Relaxed structures from a DFT study of Cu on Si's site in SiO2 (P3221)

They can include metastable forms and reference structures, such as a clean host or a free molecule. Learned potentials proposed many of the starting structures, and made any amorphous part.

A periodic cell (CuO96Si47, charge -2, net moment 1 μB), relaxed in HSE06:
144
Lattice="-12.2981 4.2602 0 -2.4596 -12.7805 0 7.3788 4.2602 10.8321" pbc="T T T"
Si -8.5 -6.268 0.004
Si -11.033 -2.015 0.008
Si -13.498 -6.184 0.056
O -11.964 -6.073 0.624
O -7.06 -5.962 0.643
O -9.574 -1.76 0.649
O -12.003 2.416 0.601
O -7.086 2.513 0.622
O -4.601 -10.409 0.693
O -2.184 -5.85 0.729
O -4.666 -1.73 0.682
O -7.113 -2.496 1.128
O -2.184 -2.463 1.124
O -4.632 1.702 1.067
O -9.533 1.76 1.146
O -2.086 -11.186 1.231
O -9.499 -6.76 1.171
O -4.58 -6.694 1.152
O -12.033 -2.46 1.183
Si -3.537 -10.848 1.819
Si -10.977 -6.531 1.781
Si -6.031 -6.479 1.776
Si -1.192 -6.456 1.825
Si -8.554 -2.238 1.798
Si -3.624 -2.245 1.801
Si -10.994 1.995 1.78
Si -6.053 1.998 1.756
O -6.578 -7.861 2.395
O -6.6 0.65 2.442
O -11.475 -7.908 2.452
O -1.696 -7.811 2.522
O -9.052 -3.618 2.458
O -4.103 -3.625 2.471
O -11.472 0.627 2.475
O -1.601 0.572 2.517
O -3.49 -9.684 2.946
O -10.912 -5.407 2.942
O -8.474 -1.098 2.932
O 1.356 -1.112 2.903
O -5.934 3.129 2.899
O -5.989 -5.388 2.966
O -1.055 -5.363 3.018
O -3.52 -1.139 2.972
Si -7.48 -8.506 3.562
Si -2.61 -8.525 3.625
Si -9.986 -4.272 3.599
Si -5.044 -4.261 3.614
Si -0.091 -4.252 3.649
Si -7.518 0.012 3.611
Si -2.582 -0.016 3.64
Si -9.997 4.266 3.573
O -8.424 -7.398 4.249
O -3.508 1.15 4.239
O 1.365 1.141 4.23
O -3.582 -7.447 4.331
O -10.931 -3.148 4.251
O -5.979 -3.135 4.255
O -0.988 -3.096 4.318
O -8.431 1.145 4.291
O -9.05 -4.918 4.738
O -6.572 -0.67 4.708
O -9.093 3.635 4.733
O -4.042 3.666 4.684
O -1.66 -9.15 4.778
O -4.108 -4.91 4.758
O 0.854 -4.892 4.783
O -1.696 -0.639 4.838
Si -8.537 -6.284 5.412
Si -3.627 -6.282 5.444
Si 1.352 -6.288 5.417
Si -6.091 -2.022 5.429
Si 1.302 2.239 5.408
Si -8.5 2.304 5.424
Si -3.59 2.287 5.384
Si -1.132 -1.998 5.489
O -9.491 -1.836 6.036
O -4.62 -1.786 6.05
O -2.134 2.519 6.044
O -7.046 2.681 5.981
O -7.096 -6.022 6.078
O -2.168 -6.04 6.082
O 2.751 2.447 6.07
O 0.286 -1.706 6.182
O -7.084 -2.599 6.539
O -4.608 1.843 6.517
O 0.308 -6.769 6.554
O -4.638 -6.715 6.622
O -2.17 -2.542 6.596
O 2.767 -2.414 6.573
O 0.292 1.743 6.565
O -7.097 5.985 6.552
Si -6.123 1.94 7.128
Si -1.127 -6.511 7.22
Si -8.538 -2.406 7.246
Si -3.633 -2.269 7.222
Si 3.756 1.938 7.229
Si -1.153 2.018 7.218
Si -6.102 -6.487 7.26
Si 1.357 -2.206 7.298
O -6.69 0.532 7.455
O -9.131 -3.892 7.634
O -1.639 -7.881 7.893
O -4.152 -3.638 7.886
O 0.848 -3.613 7.893
O 3.25 0.559 7.88
O -1.691 0.661 7.888
O -4.152 4.906 7.886
O -5.976 3.039 8.337
O -6.041 -5.357 8.409
O -1.026 -5.379 8.362
O -3.532 -1.136 8.358
O 3.798 3.018 8.424
O -1.06 3.153 8.363
O 1.384 -1.112 8.485
O 3.742 -5.838 8.557
Si 2.338 -8.598 8.938
Si -0.065 -4.275 9.038
Cu 4.607 -4.243 9.017
Si -2.617 -0.006 9.03
Si -5.099 4.193 8.99
Si -0.149 4.297 9.03
Si -5.118 -4.196 9.057
Si 2.311 0.057 9.102
O 3.81 -2.616 9.483
O 1.426 -7.457 9.622
O 1.344 1.269 9.588
O -1.097 5.449 9.635
O -1.011 -3.163 9.718
O -6.009 -3.032 9.678
O -3.551 1.1 9.715
O -6.051 5.313 9.662
O 5.766 3.589 10.091
O -4.174 -4.853 10.203
O 0.864 -4.945 10.165
O -1.662 -0.655 10.155
O -4.136 3.615 10.155
O 0.741 3.705 10.237
O 3.143 -0.339 10.422
O -6.706 -0.521 10.575
Si 1.372 -6.342 10.787
Si 3.767 -1.815 10.81
Si 6.216 2.211 10.78
Si 1.278 2.302 10.824
Si -1.168 6.55 10.816

A periodic cell (CuO96Si47, charge -1, net moment 2 μB), relaxed in HSE06:
144
Lattice="-12.2981 4.2602 0 -2.4596 -12.7805 0 7.3788 4.2602 10.8321" pbc="T T T"
Si -6.068 -2.017 0.008
Si -1.174 -2.005 0.02
Si -8.532 2.258 0.012
O -2.182 -6.073 0.643
O -12.029 -5.997 0.624
O -7.093 -5.972 0.639
O -9.533 -1.761 0.647
O -4.642 -10.309 0.666
O -4.628 -1.756 0.674
O -12.021 2.522 0.661
O -7.089 2.501 0.677
O -2.166 -11.049 1.148
O -9.563 -6.718 1.095
O -11.997 -2.488 1.135
O -4.639 1.722 1.135
O -4.639 -6.709 1.184
O -7.08 -2.509 1.162
O -2.175 -2.488 1.195
O -9.556 1.773 1.155
Si -3.609 -10.792 1.805
Si -11.009 -6.499 1.766
Si -6.1 -6.478 1.805
Si -1.152 -6.529 1.788
Si -8.534 -2.261 1.805
Si -3.627 -2.237 1.844
Si -11.006 2.021 1.805
Si -6.07 1.992 1.822
O -11.517 -7.881 2.415
O -6.63 -7.858 2.427
O -9.046 -3.644 2.449
O -1.633 -7.903 2.475
O -4.16 -3.598 2.516
O 0.782 -3.619 2.455
O -6.606 0.624 2.476
O -1.647 0.61 2.462
O -3.511 -9.656 2.944
O -10.925 -5.392 2.936
O -1.083 -5.392 2.934
O 1.364 -1.11 2.949
O -6.042 -5.364 2.971
O -8.468 -1.145 2.963
O -3.551 -1.102 2.986
O -5.949 3.112 2.968
Si -7.489 -8.524 3.623
Si -2.584 -8.529 3.618
Si -9.979 -4.274 3.603
Si -0.151 -4.263 3.599
Si -7.556 0.006 3.629
Si -2.593 0.022 3.629
Si -9.977 4.274 3.59
Si -5.105 -4.248 3.652
O -8.525 1.124 4.249
O 1.395 1.159 4.244
O -8.446 -7.412 4.288
O -3.526 -7.389 4.255
O -10.904 -3.133 4.259
O -6.049 -3.138 4.328
O -1.091 -3.14 4.262
O -3.488 1.187 4.264
O 0.783 -4.899 4.75
O -9.054 3.641 4.732
O -4.006 3.687 4.721
O -1.656 -9.143 4.786
O -9.055 -4.917 4.753
O -4.175 -4.911 4.791
O -6.63 -0.637 4.78
O -1.656 -0.631 4.77
Si -8.526 -6.28 5.43
Si -3.643 -6.29 5.426
Si 1.3 -6.271 5.412
Si -1.155 -2.014 5.416
Si -8.478 2.279 5.4
Si -3.461 2.334 5.422
Si 1.354 2.263 5.418
Si -6.13 -1.995 5.47
O -6.986 2.564 5.868
O -1.914 2.552 5.89
O 2.825 2.51 6.024
O -7.073 -6.006 6.064
O -2.199 -6.023 6.084
O -9.567 -1.766 6.098
O -4.662 -1.76 6.086
O 0.299 -1.795 6.065
O 0.269 -6.767 6.547
O -4.645 -6.814 6.576
O -7.128 -2.489 6.638
O -2.183 -2.499 6.558
O 2.796 -2.437 6.575
O 0.418 1.761 6.634
O -7.055 6.032 6.612
O -4.257 1.914 6.715
Si -6.097 -6.548 7.231
Si -1.165 -6.505 7.221
Si 1.339 -2.255 7.212
Si -3.627 -2.24 7.221
Cu -5.994 1.86 7.221
Si -1.083 2.031 7.169
Si 3.773 1.983 7.221
Si -8.598 -2.308 7.274
O -6.912 0.383 7.726
O 3.183 -8.003 7.808
O 3.221 0.604 7.831
O -1.661 0.668 7.805
O -1.655 -7.878 7.896
O -4.124 -3.62 7.884
O 0.843 -3.646 7.867
O -4.208 4.879 7.867
O -1.067 3.14 8.345
O -5.975 -5.417 8.377
O -1.066 -5.368 8.358
O -3.525 -1.104 8.356
O 1.357 -1.139 8.379
O 3.791 3.068 8.418
O 3.665 -5.588 8.553
O -6.106 3.07 8.575
Si 2.281 -8.563 9.024
Si -5.059 -4.268 9.026
Si -0.112 -4.251 9.016
Si -7.672 -0.097 9.02
Si 2.321 -0.018 9.013
Si -2.588 0.05 8.973
Si -5.115 4.22 9.043
Si -0.14 4.258 9.031
O 1.366 -7.399 9.656
O 3.727 -3.209 9.722
O -6.006 -3.143 9.672
O -1.04 -3.101 9.652
O 1.405 1.122 9.689
O -3.514 1.163 9.663
O -6.007 5.4 9.71
O -1.07 5.392 9.693
O -1.639 -0.592 10.115
O -4.116 -4.886 10.181
O 0.782 -4.902 10.188
O 3.261 -0.653 10.155
O -6.663 -0.647 10.177
O 0.785 3.615 10.184
O 5.676 3.631 10.198
O -4.091 3.683 10.194
Si 1.298 -6.288 10.824
Si -6.103 -2.004 10.812
Si -1.149 -1.964 10.791
Si 3.746 -2.037 10.819
Si -3.608 2.285 10.814

A periodic cell (CuO96Si47, charge +1, net moment 4 μB), relaxed in HSE06:
144
Lattice="-12.2981 4.2602 0 -2.4596 -12.7805 0 7.3788 4.2602 10.8321" pbc="T T T"
Cu -13.592 -6.504 0.001
Si -3.646 -6.234 0.011
Si -11.002 -2.039 0.005
Si -1.156 -1.998 0.003
Si -8.535 2.277 0.002
O -4.563 -10.294 0.627
O -2.164 -6.053 0.599
O -7.079 2.525 0.639
O -7.067 -6.018 0.681
O -11.818 -5.94 0.703
O -9.557 -1.782 0.66
O -4.633 -1.774 0.652
O -12.003 2.523 0.652
O -9.495 -6.86 1.14
O -7.09 -2.517 1.144
O -4.599 1.808 1.15
O -4.612 -6.737 1.192
O -12.016 -2.548 1.153
O -2.171 -2.479 1.16
O -9.541 1.784 1.159
O -2.13 -10.995 1.504
Si -6.065 -6.515 1.846
Si -1.174 -6.543 1.78
Si -8.53 -2.259 1.807
Si -3.63 -2.275 1.81
Si -11.001 1.999 1.803
Si -6.064 2.022 1.79
Si -3.704 -10.754 1.91
Si -10.856 -6.596 1.923
O -1.709 -7.93 2.411
O -4.127 -3.67 2.447
O -11.518 0.609 2.423
O -6.576 0.637 2.428
O -11.512 -7.936 2.472
O -6.572 -7.905 2.475
O -9.043 -3.637 2.469
O -1.792 0.64 2.475
O -1.1 -5.415 2.929
O -3.654 -9.602 3.026
O -10.839 -5.457 3.034
O -6.004 -5.404 3.008
O -3.581 -1.18 2.997
O -8.434 -1.133 2.957
O 1.357 -1.148 2.972
O -6.004 3.134 2.955
Si -7.524 -8.525 3.621
Si -2.625 -8.499 3.614
Si -9.942 -4.251 3.649
Si -5.06 -4.257 3.627
Si -0.159 -4.278 3.576
Si -7.497 0.009 3.595
Si -10.015 4.241 3.637
Si -2.668 -0.033 3.652
O -8.468 -7.373 4.24
O -3.504 -7.314 4.234
O -5.99 -3.1 4.246
O -1.08 -3.13 4.227
O -10.941 -3.155 4.256
O -8.437 1.142 4.251
O -3.599 1.093 4.322
O 1.372 1.136 4.275
O 0.768 -4.908 4.735
O -1.689 -9.148 4.751
O -9.005 -4.862 4.804
O -4.146 -4.857 4.815
O -6.553 -0.6 4.755
O -1.665 -0.632 4.759
O -9.075 3.63 4.786
O -4.153 3.619 4.789
Si -8.525 -6.272 5.422
Si 1.281 -6.277 5.398
Si -3.604 -6.242 5.428
Si -6.056 -1.985 5.406
Si -1.121 -2.011 5.386
Si -3.629 2.246 5.448
Si -8.52 2.258 5.409
Si 1.294 2.266 5.425
O -9.552 -1.78 6.022
O 0.345 -1.776 6.012
O -7.062 2.545 6.031
O -7.068 -6.074 6.065
O -2.165 -5.993 6.098
O -4.607 -1.775 6.079
O -2.169 2.48 6.076
O 2.75 2.517 6.062
O -4.608 -6.831 6.547
O 0.291 -6.767 6.569
O -7.085 -2.466 6.552
O -2.111 -2.493 6.561
O 2.802 -2.509 6.593
O -4.622 1.776 6.631
O 0.293 1.777 6.588
O -7.09 6.018 6.563
Si -6.057 -6.604 7.199
Si -1.152 -6.52 7.236
Si -8.549 -2.272 7.177
Si -3.566 -2.279 7.2
Si 1.326 -2.259 7.198
Si -6.089 2.048 7.209
Si -1.16 2.003 7.241
Si 3.758 2.008 7.214
O -4.024 -3.709 7.806
O 0.809 -3.644 7.833
O -6.675 0.654 7.802
O -1.677 -7.899 7.872
O -9.04 -3.643 7.853
O -1.661 0.616 7.893
O 3.239 0.628 7.857
O -4.139 4.818 7.862
O 3.773 -5.396 8.34
O -5.937 -5.487 8.358
O -1.045 -5.414 8.405
O -3.509 -1.191 8.394
O 1.375 -1.138 8.359
O -6.051 3.119 8.407
O -1.097 3.131 8.393
O 3.846 3.121 8.379
Si -4.994 -4.33 8.923
Si -7.676 0.084 8.902
Si 2.325 -8.523 9.017
Si -0.097 -4.266 9.011
Si -2.594 -0.028 9.038
Si 2.297 0.013 9.009
Si -5.077 4.238 9.042
Si -0.155 4.269 9.033
O -5.984 -3.082 9.331
O 1.403 -7.38 9.672
O -1.026 -3.122 9.659
O 3.72 -3.117 9.678
O -3.549 1.094 9.683
O 1.363 1.151 9.653
O -5.986 5.397 9.685
O -1.081 5.43 9.665
O -6.639 -0.437 10.125
O 0.86 -4.866 10.163
O -4.16 -4.848 10.2
O -1.678 -0.651 10.216
O 3.225 -0.607 10.18
O -4.15 3.597 10.191
O 0.771 3.646 10.198
O 5.732 3.644 10.171
Si 1.338 -6.253 10.82
Si -1.11 -2.022 10.824
Si 1.294 2.258 10.826

A periodic cell (CuO96Si47, net moment 3 μB), relaxed in HSE06:
144
Lattice="-12.2981 4.2602 0 -2.4596 -12.7805 0 7.3788 4.2602 10.8321" pbc="T T T"
Cu -13.452 -6.259 -0.001
Si -8.498 -6.276 0.016
Si -1.159 -2.012 0
O -11.765 -5.969 0.524
O -4.583 -10.313 0.635
O -7.037 -6.017 0.636
O -2.162 -6.027 0.62
O -9.545 -1.765 0.647
O -4.632 -1.771 0.648
O -12.005 2.484 0.647
O -7.085 2.514 0.637
O -7.087 -2.511 1.147
O -4.612 1.782 1.143
O -9.452 -6.778 1.223
O -4.599 -6.765 1.163
O -12.002 -2.507 1.156
O -2.172 -2.496 1.159
O -9.539 1.763 1.158
O -2.134 -11.153 1.341
Si -3.637 -10.795 1.849
Si -10.931 -6.521 1.811
Si -6.053 -6.525 1.808
Si -1.163 -6.527 1.786
Si -8.535 -2.26 1.801
Si -3.628 -2.271 1.806
Si -10.995 1.996 1.803
Si -6.07 2.01 1.787
O -11.548 -7.877 2.411
O -6.58 -7.905 2.447
O -1.675 -7.905 2.44
O -11.503 0.613 2.449
O -6.584 0.628 2.43
O -4.132 -3.656 2.453
O -9.051 -3.637 2.452
O -1.746 0.628 2.488
O -1.088 -5.402 2.943
O -3.579 -9.641 2.973
O -10.899 -5.416 2.986
O -5.991 -5.415 2.975
O -3.575 -1.164 2.979
O -8.447 -1.138 2.956
O 1.372 -1.142 2.958
O -5.997 3.121 2.952
Si -7.517 -8.528 3.603
Si -2.608 -8.52 3.6
Si -9.967 -4.264 3.62
Si -5.063 -4.27 3.619
Si -0.147 -4.273 3.598
Si -7.507 0.002 3.596
Si -2.656 -0.024 3.643
Si -9.995 4.267 3.588
O -8.457 -7.393 4.249
O -3.521 -7.363 4.239
O -1.074 -3.129 4.247
O -8.442 1.137 4.249
O -10.899 -3.131 4.275
O -6.002 -3.129 4.256
O -3.595 1.101 4.302
O 1.371 1.127 4.266
O -6.567 -0.623 4.748
O -9.033 3.645 4.724
O -1.679 -9.152 4.757
O -9.022 -4.886 4.768
O -4.14 -4.885 4.79
O 0.78 -4.899 4.76
O -1.701 -0.643 4.783
O -4.13 3.622 4.763
Si -8.526 -6.275 5.409
Si -3.61 -6.269 5.417
Si 1.307 -6.265 5.424
Si -6.069 -2.003 5.408
Si -1.156 -2.019 5.413
Si -3.632 2.247 5.435
Si -8.529 2.271 5.391
Si 1.298 2.255 5.415
O -7.082 2.523 6.049
O -7.071 -6.051 6.055
O -2.168 -6.018 6.082
O -4.617 -1.782 6.065
O 0.293 -1.755 6.059
O -9.55 -1.74 6.091
O -2.173 2.474 6.072
O 2.752 2.496 6.06
O -4.619 -6.821 6.549
O 2.755 -2.476 6.547
O 0.294 -6.768 6.572
O -7.088 -2.48 6.561
O -2.153 -2.534 6.569
O -4.635 1.78 6.606
O 0.293 1.768 6.578
O -7.083 6.018 6.561
Si -6.068 -6.577 7.2
Si -1.152 -6.519 7.23
Si -8.53 -2.253 7.232
Si -3.604 -2.282 7.217
Si 1.308 -2.244 7.212
Si -6.1 2.012 7.221
Si -1.159 1.998 7.233
Si 3.765 2.002 7.213
O -6.639 0.624 7.834
O -4.153 4.836 7.846
O -1.67 -7.896 7.878
O -4.107 -3.671 7.857
O -9.043 -3.641 7.862
O 0.797 -3.624 7.862
O -1.655 0.618 7.894
O 3.254 0.624 7.869
O -5.962 -5.471 8.364
O -1.056 -5.401 8.388
O 3.847 -5.414 8.416
O -3.52 -1.157 8.367
O 1.385 -1.128 8.374
O -6.042 3.111 8.399
O -1.089 3.132 8.38
O 3.843 3.123 8.369
Si 2.323 -8.527 9.02
Si -5.069 -4.293 8.991
Si -0.117 -4.262 9.027
Si -2.596 -0.024 9.037
Si 2.308 0.017 9.025
Si -7.574 0.05 9.016
Si -5.08 4.239 9.026
Si -0.155 4.27 9.031
O -6.131 -3.172 9.497
O 3.775 -3.047 9.607
O 1.367 1.164 9.647
O 1.388 -7.39 9.669
O -1.058 -3.142 9.697
O -3.535 1.113 9.68
O -5.999 5.388 9.675
O -1.085 5.423 9.663
O -4.167 -4.862 10.202
O 0.84 -4.882 10.168
O -1.667 -0.651 10.198
O 3.221 -0.584 10.214
O -4.137 3.614 10.173
O 0.768 3.649 10.199
O 5.708 3.625 10.179
O -6.677 -0.399 10.299
Si 1.333 -6.267 10.823
Si 3.752 -1.977 10.821
Si -3.617 2.239 10.828
Si 1.294 2.263 10.826
Si -1.164 6.534 10.83

A periodic cell (CuO96Si47, net moment 3 μB), relaxed in HSE06:
144
Lattice="-12.2981 4.2602 0 -2.4596 -12.7805 0 7.3788 4.2602 10.8321" pbc="T T T"
Si -6.068 -2.01 0.008
Si -1.163 -1.968 0.026
Si -8.537 2.259 0.007
O -12.01 -6.009 0.627
O -9.532 -1.769 0.648
O -12.002 2.537 0.65
O -4.626 -10.297 0.651
O -7.092 -6.035 0.659
O -2.172 -6.04 0.651
O -4.619 -1.767 0.663
O -7.084 2.501 0.654
O -9.557 -6.764 1.123
O -4.632 -6.781 1.127
O -12.001 -2.49 1.149
O -4.628 1.745 1.146
O -2.161 -11.037 1.154
O -7.074 -2.512 1.162
O -2.157 -2.476 1.188
O -9.549 1.779 1.167
Si -3.611 -10.787 1.804
Si -11.003 -6.514 1.78
Si -6.071 -6.528 1.805
Si -1.155 -6.522 1.803
Si -8.529 -2.27 1.805
Si -3.616 -2.25 1.829
Si -11.005 2.019 1.804
Si -6.074 1.999 1.806
O -11.537 -7.891 2.421
O -9.046 -3.65 2.447
O 0.773 -3.623 2.443
O -6.571 -7.9 2.482
O -1.658 -7.901 2.463
O -4.123 -3.627 2.486
O -6.602 0.627 2.46
O -1.66 0.612 2.453
O -10.919 -5.404 2.946
O -3.528 -9.663 2.958
O -5.987 -5.397 2.95
O -1.085 -5.396 2.955
O -8.461 -1.15 2.961
O -3.549 -1.124 2.982
O 1.342 -1.119 2.959
O -5.983 3.12 2.958
Si -7.519 -8.528 3.627
Si -2.601 -8.523 3.613
Si -9.985 -4.271 3.601
Si -5.071 -4.262 3.626
Si -0.149 -4.259 3.602
Si -7.537 -0.006 3.611
Si -2.592 0 3.617
Si -10.014 4.283 3.583
O -3.546 -7.384 4.248
O -10.919 -3.129 4.243
O -8.498 1.12 4.247
O 1.367 1.169 4.239
O -8.461 -7.391 4.263
O -6.017 -3.133 4.276
O -1.084 -3.129 4.263
O -3.513 1.159 4.251
O -9.092 3.644 4.736
O -1.68 -9.133 4.789
O -9.059 -4.896 4.764
O -4.156 -4.898 4.791
O 0.791 -4.889 4.751
O -6.604 -0.63 4.766
O -1.659 -0.626 4.774
O -4.144 3.627 4.804
Si -8.538 -6.269 5.419
Si -3.634 -6.283 5.422
Si 1.298 -6.271 5.401
Si -6.091 -2.004 5.428
Si -1.149 -2.009 5.421
Si -8.546 2.274 5.372
Si -3.54 2.271 5.417
Si 1.319 2.269 5.418
O -7.041 2.624 5.877
O -2.059 2.521 6.004
O 2.782 2.504 6.044
O -7.083 -6.022 6.061
O -2.187 -6.035 6.078
O -9.554 -1.772 6.065
O -4.633 -1.767 6.066
O 0.311 -1.785 6.062
O 0.282 -6.768 6.549
O -4.642 -6.805 6.57
O -7.099 -2.496 6.589
O -2.164 -2.496 6.573
O 2.797 -2.462 6.582
O 0.35 1.756 6.602
O -7.074 6.025 6.588
O -4.373 1.726 6.707
Si -6.091 -6.541 7.22
Si -1.157 -6.517 7.221
Si -8.562 -2.29 7.225
Si -3.619 -2.254 7.221
Si 1.33 -2.257 7.221
Cu -6.067 1.987 7.22
Si -1.117 2.009 7.216
Si 3.764 1.999 7.221
O -6.691 0.39 7.732
O -9.076 -3.686 7.839
O -1.66 -7.889 7.892
O -4.135 -3.635 7.867
O 0.834 -3.643 7.871
O -1.669 0.639 7.852
O 3.237 0.618 7.853
O -4.187 4.866 7.859
O 3.764 -5.477 8.437
O -5.99 -5.422 8.378
O -1.061 -5.385 8.363
O -3.534 -1.132 8.375
O 1.376 -1.138 8.38
O -1.069 3.127 8.376
O 3.817 3.102 8.397
O -6.13 3.147 8.565
Si 2.293 -8.529 9.023
Si -5.065 -4.271 9.02
Si -0.123 -4.255 9.018
Si -7.577 -0.059 9.023
Si -2.6 0.012 9.013
Si 2.317 -0.001 9.022
Si -0.139 4.26 9.04
Si -5.076 4.277 9.069
O -1.06 -3.111 9.65
O 3.849 -3.119 9.637
O 1.369 -7.373 9.652
O -6.008 -3.137 9.667
O -3.532 1.144 9.674
O 1.389 1.137 9.678
O -5.99 5.435 9.705
O -1.083 5.39 9.69
O -4.128 -4.886 10.178
O 0.788 -4.882 10.193
O -6.626 -0.638 10.189
O -1.659 -0.617 10.166
O 3.251 -0.629 10.178
O 0.789 3.63 10.198
O -4.1 3.659 10.194
O 5.682 3.659 10.201
Si 1.301 -6.269 10.827
Si -6.084 -2.015 10.823
Si -1.154 -2 10.815
Si 3.764 -2.014 10.814
Si -3.606 2.263 10.83

A periodic cell (CuO96Si47, charge -1, net moment 2 μB), relaxed in HSE06:
144
Lattice="-12.2981 4.2602 0 -2.4596 -12.7805 0 7.3788 4.2602 10.8321" pbc="T T T"
Si -8.514 -6.267 0.003
Si -3.611 -6.079 0.001
Si -11.007 -2.005 0.008
O -11.976 -6.071 0.628
O -7.065 -5.993 0.641
O -12.002 2.458 0.632
O -7.087 2.496 0.635
O -4.623 -10.342 0.663
O -2.169 -5.869 0.705
O -9.556 -1.757 0.661
O -4.649 -1.742 0.658
O -7.096 -2.497 1.138
O -2.175 -2.48 1.138
O -4.634 1.7 1.085
O -9.537 1.757 1.148
O -2.132 -11.074 1.161
O -9.512 -6.761 1.169
O -4.587 -6.683 1.16
O -12.023 -2.468 1.166
Si -3.579 -10.807 1.797
Si -10.981 -6.534 1.791
Si -6.045 -6.483 1.79
Si -1.175 -6.465 1.816
Si -8.539 -2.25 1.808
Si -3.623 -2.247 1.795
Si -10.99 1.996 1.796
Si -6.059 1.99 1.773
O -6.564 -7.868 2.426
O -11.48 -7.911 2.459
O -1.702 -7.841 2.46
O -9.047 -3.63 2.459
O -4.114 -3.626 2.459
O -11.485 0.62 2.466
O -6.59 0.638 2.466
O -1.626 0.6 2.473
O -3.518 -9.668 2.942
O -10.922 -5.403 2.942
O 1.378 -1.13 2.94
O -5.942 3.127 2.91
O -6.006 -5.376 2.964
O -1.052 -5.387 3.016
O -8.455 -1.123 2.957
O -3.527 -1.131 2.958
Si -7.488 -8.511 3.578
Si -2.609 -8.517 3.601
Si -9.989 -4.272 3.601
Si -5.055 -4.251 3.608
Si -0.098 -4.259 3.643
Si -7.52 0.006 3.626
Si -2.584 -0.006 3.615
Si -9.98 4.258 3.599
O -8.44 -7.4 4.249
O -10.932 -3.143 4.249
O -5.982 -3.109 4.244
O -3.511 1.148 4.242
O 1.379 1.137 4.242
O -3.564 -7.414 4.286
O -1.005 -3.108 4.306
O -8.451 1.14 4.283
O -1.66 -9.145 4.749
O -9.06 -4.914 4.749
O -4.08 3.652 4.722
O -4.125 -4.895 4.759
O 0.851 -4.89 4.781
O -6.594 -0.642 4.77
O -1.673 -0.631 4.791
O -9.062 3.635 4.762
Si -8.543 -6.284 5.412
Si -3.625 -6.272 5.422
Si 1.337 -6.288 5.417
Si -6.083 -2.017 5.43
Si -8.521 2.274 5.434
Si -3.598 2.273 5.396
Si 1.304 2.254 5.402
Si -1.132 -1.99 5.459
O -9.504 -1.839 6.049
O -7.098 -6.027 6.071
O -2.169 -6.034 6.064
O -4.622 -1.775 6.064
O 0.292 -1.705 6.148
O -2.148 2.514 6.058
O 2.752 2.48 6.064
O -7.068 2.56 6.052
O -4.613 1.799 6.537
O 0.3 -6.764 6.56
O -4.635 -6.74 6.588
O -7.076 -2.593 6.552
O -2.163 -2.512 6.582
O 2.754 -2.459 6.584
O 0.293 1.764 6.559
O -7.1 5.988 6.557
Si -6.09 -6.505 7.235
Si -1.145 -6.514 7.213
Si -8.534 -2.412 7.227
Si -3.619 -2.261 7.224
Si -6.085 1.953 7.201
Si -1.152 2.015 7.22
Si 3.749 1.955 7.22
Si 1.329 -2.221 7.28
O -9.109 -3.863 7.694
O -6.569 0.513 7.668
O -1.656 -7.888 7.878
O -4.126 -3.642 7.875
O 0.811 -3.621 7.884
O -1.675 0.644 7.877
O 3.228 0.572 7.856
O -4.143 4.891 7.873
O -6.014 -5.38 8.388
O -1.063 -5.386 8.36
O -3.528 -1.137 8.373
O 3.798 3.028 8.423
O -5.973 3.064 8.379
O -1.067 3.139 8.375
O 3.767 -5.761 8.513
O 1.389 -1.133 8.471
Si 2.323 -8.595 8.968
Si -0.113 -4.271 9.029
Si -5.086 -4.229 9.033
Cu 4.622 -4.25 9.023
Si -2.604 -0.001 9.03
Si -5.071 4.222 9.014
Si -0.151 4.288 9.028
Si 2.297 0.057 9.074
O 3.81 -2.717 9.539
O 1.422 -7.429 9.62
O -6.005 -3.069 9.648
O 1.335 1.247 9.598
O -1.097 5.438 9.639
O -1.051 -3.148 9.7
O -3.532 1.125 9.698
O -6.018 5.348 9.671
O 5.741 3.605 10.131
O -4.161 -4.862 10.2
O 0.818 -4.931 10.163
O -1.661 -0.64 10.171
O -4.113 3.634 10.172
O 0.752 3.697 10.227
O -6.57 -0.512 10.37
O 3.171 -0.378 10.357
Si 1.335 -6.321 10.79
Si -6.085 -1.954 10.826
Si 6.224 2.23 10.807
Si 1.283 2.297 10.822
Si -1.165 6.536 10.821
